Crystal record: Cs2Li2TiSe4 (C222)

This crystal was modelled from K2Ag2TiSe4 (C222; itself a constructed crystal) by replacing Ag by Li, then replacing K by Cs.

Method
VASP relaxed the cell in HSE06, with PBE PAW potentials (Li_sv, Ti_sv, Se, Cs_sv), a 520 eV cutoff, Gaussian smearing of 0.02 eV, 25% exact exchange screened at 0.2 1/Å, and energies, forces and stresses corrected to twice the k-points along each axis by r2SCAN's change. A copy was also relaxed with r2SCAN (VASP) and the machine-learned potential MACE-MPA-0.

Computing times, on virtual CPUs of a shared Intel Xeon server
Method | k-points | One run
HSE06 (VASP) | 2×2×2 | not given
r2SCAN (VASP) | 5×5×4 | not given
SCAN (GPAW) | 5×5×4 | 15 min on 8 CPUs
r2SCANh (VASP) | 3×3×3 | not given
MACE-MPA-0 | n/a | under 1 s on 1 CPU
One run is the wall time to compute the 9-atom cell from scratch, at fixed geometry with those k-points, plus any analysis of its bands, orbitals and charges, which differs between methods. Semilocal runs correct the energies, forces and stresses of HSE06 (VASP) for a coarse k-mesh, and a single run's time leaves them out.

Optical values are for the mean permittivity over polarisations, from direct transitions, broadened by 0.1 eV or more, and lack excitons, local fields and phonons. They have a k-mesh of their own (8×8×6), which can leave them a few per cent off. For HSE06 they come from its own bands, often on a coarser mesh. The onset of absorption is not the band gap. In tests on known crystals, it was typically 23% too low in PBEsol and 8% too low in r2SCAN, but 9% too high with the hybrid HSE06. In tests on transparent crystals, the index at 589 nm was typically 11% too high in PBEsol and 6% too high in r2SCAN, and 3 or 4% off with the hybrid HSE06. The HSE06 k-mesh is coarse, which can put its gap about 0.1 eV off.

Structure
The crystal is orthorhombic (C222). Its primitive cell in extended XYZ format, in Å:
9
Lattice="3.145 -7.0855 0 3.145 7.0855 0 0 0 6.2588" pbc="T T T"
Cs 1.572 3.543 1.654
Cs 1.572 -3.543 4.605
Ti 3.145 0 0
Se 4.543 -1.331 4.871
Se 1.747 1.331 4.871
Se 4.543 1.331 1.387
Se 1.747 -1.331 1.387
Li 0 0 0
Li 3.145 0 3.129

Properties
Property | HSE06 | r2SCAN | MACE-MPA-0
Band gap (eV) | 2.98 | 2.24 | n/a
Formation energy (eV/atom) | −1.452 | −1.525 | −1.321
Volume per atom (Å³) | 30.99 | 30.82 | 32.17
Onset of strong absorption (10 per μm), in eV | 3.54 | 2.81 | n/a
Reflectance at 589 nm (%) | 13.8 | 17.0 | n/a
Refractive index at 589 nm | 2.18 | 2.40 | n/a

In HSE06 the gap is indirect; the valence edge is mainly Se p; the conduction edge is mainly Ti d.

Stability
At 0 K, MACE-MPA-0 finds no imaginary vibration in a supercell of 72 atoms.